Relaxed crystal structures

Cu3TaTe4 (I-42m), relaxed in r2SCAN+rVV10:
{"group": "I-42m", "cell": {"a": 5.99, "c": 11.844}, "sites": [["Ta", "2a", 0, 0, 0], ["Cu", "2b", 0, 0, 0.5], ["Cu", "4d", 0, 0.5, 0.25], ["Te", "8i", 0.2542, 0.2542, 0.1281]]}
